Relaxed structures: Pm-3m Na3OCl(100) on Cmce P(010)

3 cells of Na3OCl(100) on 4 of P(010), with [010] along [001]; the film is strained by +1.1% and −1.1% in the plane and +0.2% along its normal. The learned potential PET-MAD placed the film on the substrate, for up to three pairs of terminations. DFT then relaxed up to 6 Å on each side of the interface, with the rest of the substrate held and the rest of the film rigid, and the same atoms of each slab alone.

The interface (15 Cl, 45 Na, 15 O and 80 P atoms), relaxed in r2SCAN+rVV10:
155
Lattice="0 4.4837 0 -13.1486 0 0 0 0 60.48" pbc="T T F"
P -9.87 0.436 7.199
P -6.582 0.436 7.199
P -3.295 0.436 7.199
P -0.008 0.436 7.199
P -11.513 1.893 7.206
P -8.226 1.893 7.206
P -4.939 1.893 7.206
P -1.651 1.893 7.206
P -11.512 2.674 9.296
P -8.225 2.674 9.296
P -4.938 2.674 9.296
P -1.651 2.674 9.296
P -9.87 4.137 9.291
P -6.583 4.137 9.291
P -3.296 4.137 9.291
P -0.009 4.137 9.291
P -11.505 0.387 12.511
P -8.218 0.387 12.511
P -4.931 0.387 12.511
P -1.644 0.387 12.511
P -9.861 1.855 12.511
P -6.574 1.855 12.511
P -3.287 1.855 12.511
P 0 1.855 12.511
P -9.861 2.629 14.622
P -6.574 2.629 14.622
P -3.287 2.629 14.622
P 0 2.629 14.622
P -11.505 4.097 14.622
P -8.218 4.097 14.622
P -4.931 4.097 14.622
P -1.644 4.097 14.622
P -9.861 0.387 17.841
P -6.574 0.387 17.841
P -3.287 0.387 17.841
P 0 0.387 17.841
P -11.505 1.855 17.841
P -8.218 1.855 17.841
P -4.931 1.855 17.841
P -1.644 1.855 17.841
P -11.505 2.629 19.952
P -8.218 2.629 19.952
P -4.931 2.629 19.952
P -1.644 2.629 19.952
P -9.861 4.097 19.952
P -6.574 4.097 19.952
P -3.287 4.097 19.952
P 0 4.097 19.952
P -11.505 0.387 23.17
P -8.218 0.387 23.17
P -4.931 0.387 23.17
P -1.644 0.387 23.17
P -9.861 1.855 23.17
P -6.574 1.855 23.17
P -3.287 1.855 23.17
P 0 1.855 23.17
P -9.861 2.629 25.281
P -6.574 2.629 25.281
P -3.287 2.629 25.281
P 0 2.629 25.281
P -11.505 4.097 25.281
P -8.218 4.097 25.281
P -4.931 4.097 25.281
P -1.644 4.097 25.281
P -9.85 0.21 28.51
P -3.293 0.246 28.521
P 0 0.2 28.51
P -6.558 0.251 28.525
P -11.504 1.673 28.518
P -8.218 1.705 28.506
P -4.925 1.736 28.506
P -1.629 1.696 28.506
P -11.498 2.459 30.638
P -8.212 2.468 30.64
P -1.638 2.462 30.635
P -6.568 3.945 30.646
P -3.277 3.943 30.643
P -4.922 2.473 30.67
P -13.143 3.931 30.66
P -9.856 3.935 30.651
Na -4.787 0.86 33.142
Na -9.166 0.955 33.159
Na -0.404 0.989 33.156
O -4.787 3.103 33.395
O -9.169 3.196 33.416
O -0.4 3.23 33.408
Na -6.98 3.146 33.536
Na -11.358 3.219 33.536
Na -2.593 3.166 33.533
Cl -6.972 0.917 35.614
Cl -2.598 0.926 35.609
Cl -11.362 0.951 35.621
Na -4.785 3.121 35.622
Na -9.17 3.18 35.63
Na -0.399 3.202 35.627
Na -9.17 0.927 37.846
Na -4.787 0.927 37.846
Na -0.404 0.927 37.846
Na -11.36 3.167 37.846
O -9.168 3.168 37.846
Na -6.977 3.167 37.846
O -4.786 3.168 37.846
Na -2.594 3.167 37.846
O -0.403 3.168 37.846
Cl -11.361 0.926 40.067
Cl -6.978 0.926 40.067
Cl -2.595 0.926 40.067
Na -9.168 3.168 40.067
Na -4.786 3.168 40.067
Na -0.403 3.168 40.067
Na -9.17 0.927 42.288
Na -4.787 0.927 42.288
Na -0.404 0.927 42.288
Na -11.36 3.167 42.288
O -9.168 3.168 42.288
Na -6.977 3.167 42.288
O -4.786 3.168 42.288
Na -2.594 3.167 42.288
O -0.403 3.168 42.288
Cl -11.361 0.926 44.509
Cl -6.978 0.926 44.509
Cl -2.595 0.926 44.509
Na -9.168 3.168 44.509
Na -4.786 3.168 44.509
Na -0.403 3.168 44.509
Na -9.17 0.927 46.73
Na -4.787 0.927 46.73
Na -0.404 0.927 46.73
Na -11.36 3.167 46.73
O -9.168 3.168 46.73
Na -6.977 3.167 46.73
O -4.786 3.168 46.73
Na -2.594 3.167 46.73
O -0.403 3.168 46.73
Cl -11.368 0.938 48.939
Cl -6.985 0.938 48.939
Cl -2.602 0.938 48.939
Na -9.172 3.161 48.943
Na -4.789 3.161 48.943
Na -0.406 3.161 48.943
Na -9.162 0.926 51.148
Na -4.779 0.926 51.148
Na -0.396 0.926 51.148
Na -11.358 3.161 51.142
Na -6.976 3.161 51.142
Na -2.593 3.161 51.142
O -9.167 3.168 51.163
O -4.784 3.168 51.163
O -0.401 3.168 51.163
Cl -11.373 0.933 53.234
Cl -6.99 0.933 53.234
Cl -2.608 0.933 53.234
Na -9.165 3.167 53.339
Na -4.782 3.167 53.339
Na -0.399 3.167 53.339

The strained slab of Pm-3m Na3OCl(100) alone (15 Cl, 45 Na and 15 O atoms), relaxed in r2SCAN+rVV10:
75
Lattice="0 4.4837 0 -13.1486 0 0 0 0 33.6" pbc="T T F"
Na -11.352 3.15 6.761
Na -2.586 3.147 6.766
Na -6.968 3.161 6.765
O -9.162 3.156 6.907
O -4.78 3.158 6.912
O -0.396 3.152 6.909
Na -9.158 0.915 6.962
Na -4.774 0.916 6.975
Na -0.394 0.91 6.967
Cl -11.366 0.91 9.091
Cl -6.981 0.917 9.094
Cl -2.599 0.923 9.091
Na -0.388 3.141 9.124
Na -9.162 3.15 9.123
Na -4.78 3.155 9.127
Na -9.166 0.909 11.346
Na -4.783 0.909 11.346
Na -0.4 0.909 11.346
Na -11.355 3.149 11.346
Na -6.973 3.149 11.346
Na -2.59 3.149 11.346
O -9.164 3.151 11.346
O -4.781 3.151 11.346
O -0.399 3.151 11.346
Cl -11.356 0.908 13.567
Cl -6.973 0.908 13.567
Cl -2.591 0.908 13.567
Na -9.164 3.15 13.567
Na -4.782 3.15 13.567
Na -0.399 3.15 13.567
Na -9.166 0.909 15.788
Na -4.783 0.909 15.788
Na -0.4 0.909 15.788
Na -11.355 3.149 15.788
Na -6.973 3.149 15.788
Na -2.59 3.149 15.788
O -9.164 3.151 15.788
O -4.781 3.151 15.788
O -0.399 3.151 15.788
Cl -11.356 0.908 18.009
Cl -6.973 0.908 18.009
Cl -2.591 0.908 18.009
Na -9.164 3.15 18.009
Na -4.782 3.15 18.009
Na -0.399 3.15 18.009
Na -9.166 0.909 20.23
Na -4.783 0.909 20.23
Na -0.4 0.909 20.23
Na -11.355 3.149 20.23
Na -6.973 3.149 20.23
Na -2.59 3.149 20.23
O -9.164 3.151 20.23
O -4.781 3.151 20.23
O -0.399 3.151 20.23
Cl -11.364 0.92 22.438
Cl -6.981 0.92 22.438
Cl -2.598 0.92 22.438
Na -9.167 3.144 22.443
Na -4.785 3.144 22.443
Na -0.402 3.144 22.443
Na -9.157 0.909 24.648
Na -4.774 0.909 24.648
Na -0.392 0.909 24.648
Na -11.354 3.143 24.642
Na -6.971 3.143 24.642
Na -2.588 3.143 24.642
O -9.163 3.151 24.663
O -4.78 3.151 24.663
O -0.397 3.151 24.663
Cl -11.369 0.915 26.734
Cl -6.986 0.915 26.734
Cl -2.603 0.915 26.734
Na -9.16 3.15 26.839
Na -4.778 3.15 26.839
Na -0.395 3.15 26.839

The interface (15 Cl, 45 Na, 15 O and 80 P atoms), relaxed in r2SCAN+rVV10:
155
Lattice="0 4.4837 0 -13.1486 0 0 0 0 60.48" pbc="T T F"
P -9.87 0.436 7.102
P -6.582 0.436 7.102
P -3.295 0.436 7.102
P -0.008 0.436 7.102
P -11.513 1.893 7.108
P -8.226 1.893 7.108
P -4.939 1.893 7.108
P -1.651 1.893 7.108
P -11.512 2.674 9.198
P -8.225 2.674 9.198
P -4.938 2.674 9.198
P -1.651 2.674 9.198
P -9.87 4.137 9.194
P -6.583 4.137 9.194
P -3.296 4.137 9.194
P -0.009 4.137 9.194
P -11.505 0.387 12.414
P -8.218 0.387 12.414
P -4.931 0.387 12.414
P -1.644 0.387 12.414
P -9.861 1.855 12.414
P -6.574 1.855 12.414
P -3.287 1.855 12.414
P 0 1.855 12.414
P -9.861 2.629 14.525
P -6.574 2.629 14.525
P -3.287 2.629 14.525
P 0 2.629 14.525
P -11.505 4.097 14.525
P -8.218 4.097 14.525
P -4.931 4.097 14.525
P -1.644 4.097 14.525
P -9.861 0.387 17.744
P -6.574 0.387 17.744
P -3.287 0.387 17.744
P 0 0.387 17.744
P -11.505 1.855 17.744
P -8.218 1.855 17.744
P -4.931 1.855 17.744
P -1.644 1.855 17.744
P -11.505 2.629 19.855
P -8.218 2.629 19.855
P -4.931 2.629 19.855
P -1.644 2.629 19.855
P -9.861 4.097 19.855
P -6.574 4.097 19.855
P -3.287 4.097 19.855
P 0 4.097 19.855
P -11.505 0.387 23.073
P -8.218 0.387 23.073
P -4.931 0.387 23.073
P -1.644 0.387 23.073
P -9.861 1.855 23.073
P -6.574 1.855 23.073
P -3.287 1.855 23.073
P 0 1.855 23.073
P -9.861 2.629 25.184
P -6.574 2.629 25.184
P -3.287 2.629 25.184
P 0 2.629 25.184
P -11.505 4.097 25.184
P -8.218 4.097 25.184
P -4.931 4.097 25.184
P -1.644 4.097 25.184
P -13.138 0.542 28.388
P -9.858 0.542 28.389
P -6.57 0.523 28.367
P -3.277 0.522 28.366
P -11.498 2.024 28.379
P -8.208 2.01 28.387
P -4.923 1.996 28.398
P -1.64 2.009 28.387
P -11.498 2.771 30.502
P -8.209 2.777 30.504
P -4.923 2.789 30.509
P -1.637 2.779 30.504
P -13.143 4.247 30.503
P -9.852 4.246 30.504
P -6.567 4.26 30.489
P -3.28 4.261 30.489
Na -9.34 1.302 33.415
Na -4.975 1.323 33.417
Na -0.575 1.305 33.411
Cl -11.538 3.608 33.667
Cl -7.157 3.562 33.672
Cl -2.774 3.558 33.67
Na -11.538 1.333 35.647
O -9.347 1.328 35.629
O -4.964 1.326 35.63
Na -2.773 1.327 35.635
O -0.581 1.329 35.626
Na -7.156 1.327 35.655
Na -9.348 3.569 35.658
Na -4.963 3.568 35.66
Na -0.582 3.569 35.656
Na -9.349 1.327 37.86
Na -4.958 1.327 37.86
Na -0.586 1.328 37.859
Cl -11.539 3.571 37.883
Cl -7.156 3.572 37.884
Cl -2.773 3.572 37.885
Na -11.539 1.327 40.087
O -9.348 1.329 40.086
Na -7.156 1.327 40.087
O -4.965 1.329 40.086
Na -2.773 1.327 40.087
O -0.582 1.329 40.086
Na -9.349 3.571 40.086
Na -4.966 3.571 40.086
Na -0.584 3.571 40.086
Na -9.348 1.329 42.307
Na -4.965 1.329 42.307
Na -0.582 1.329 42.307
Cl -11.54 3.57 42.307
Cl -7.157 3.57 42.307
Cl -2.774 3.57 42.307
Na -11.539 1.327 44.529
O -9.348 1.329 44.528
Na -7.156 1.327 44.529
O -4.965 1.329 44.528
Na -2.773 1.327 44.529
O -0.582 1.329 44.528
Na -9.349 3.571 44.528
Na -4.966 3.571 44.528
Na -0.584 3.571 44.528
Na -9.348 1.329 46.749
Na -4.965 1.329 46.749
Na -0.582 1.329 46.749
Cl -11.54 3.57 46.75
Cl -7.157 3.57 46.75
Cl -2.774 3.57 46.75
Na -11.539 1.327 48.971
O -9.348 1.329 48.97
Na -7.156 1.327 48.971
O -4.965 1.329 48.97
Na -2.773 1.327 48.971
O -0.582 1.329 48.97
Na -9.349 3.571 48.97
Na -4.966 3.571 48.97
Na -0.584 3.571 48.97
Na -9.352 1.324 51.189
Na -4.969 1.324 51.189
Na -0.586 1.324 51.189
Cl -11.545 3.579 51.24
Cl -7.162 3.579 51.24
Cl -2.779 3.579 51.24
O -9.352 1.328 53.401
O -4.969 1.328 53.401
O -0.586 1.328 53.401
Na -9.345 3.571 53.423
Na -4.963 3.571 53.423
Na -0.58 3.571 53.423
Na -11.538 1.325 53.46
Na -7.156 1.325 53.46
Na -2.773 1.325 53.46

The strained slab of Pm-3m Na3OCl(100) alone (15 Cl, 45 Na and 15 O atoms), relaxed in r2SCAN+rVV10:
75
Lattice="0 4.4837 0 -13.1486 0 0 0 0 33.6" pbc="T T F"
Na -9.346 1.343 6.809
Na -4.963 1.343 6.809
Na -0.58 1.343 6.809
Cl -11.546 3.59 6.916
Cl -7.163 3.59 6.916
Cl -2.78 3.59 6.916
Na -11.538 1.341 9.004
O -9.348 1.344 8.985
Na -7.155 1.341 9.004
O -4.965 1.344 8.985
Na -2.772 1.341 9.004
O -0.582 1.344 8.985
Na -9.35 3.586 9.002
Na -4.967 3.586 9.002
Na -0.584 3.586 9.002
Na -9.346 1.342 11.204
Na -4.963 1.342 11.204
Na -0.58 1.342 11.204
Cl -11.544 3.592 11.21
Cl -7.161 3.592 11.21
Cl -2.778 3.592 11.21
Na -11.536 1.342 13.418
O -9.345 1.343 13.417
Na -7.154 1.342 13.418
O -4.962 1.343 13.417
Na -2.771 1.342 13.418
O -0.579 1.343 13.417
Na -9.347 3.586 13.417
Na -4.964 3.586 13.417
Na -0.581 3.586 13.417
Na -9.345 1.343 15.638
Na -4.963 1.343 15.638
Na -0.58 1.343 15.638
Cl -11.537 3.585 15.639
Cl -7.155 3.585 15.639
Cl -2.772 3.585 15.639
Na -11.536 1.342 17.86
O -9.345 1.343 17.859
Na -7.154 1.342 17.86
O -4.962 1.343 17.859
Na -2.771 1.342 17.86
O -0.579 1.343 17.859
Na -9.347 3.586 17.859
Na -4.964 3.586 17.859
Na -0.581 3.586 17.859
Na -9.345 1.343 20.08
Na -4.963 1.343 20.08
Na -0.58 1.343 20.08
Cl -11.537 3.585 20.08
Cl -7.155 3.585 20.08
Cl -2.772 3.585 20.08
Na -11.536 1.342 22.302
O -9.345 1.343 22.301
Na -7.154 1.342 22.302
O -4.962 1.343 22.301
Na -2.771 1.342 22.302
O -0.579 1.343 22.301
Na -9.347 3.586 22.301
Na -4.964 3.586 22.301
Na -0.581 3.586 22.301
Na -9.349 1.339 24.52
Na -4.966 1.339 24.52
Na -0.584 1.339 24.52
Cl -11.543 3.594 24.571
Cl -7.16 3.594 24.571
Cl -2.777 3.594 24.571
O -9.35 1.342 26.732
O -4.967 1.342 26.732
O -0.584 1.342 26.732
Na -11.536 1.34 26.791
Na -7.153 1.34 26.791
Na -2.77 1.34 26.791
Na -9.343 3.586 26.754
Na -4.96 3.586 26.754
Na -0.577 3.586 26.754
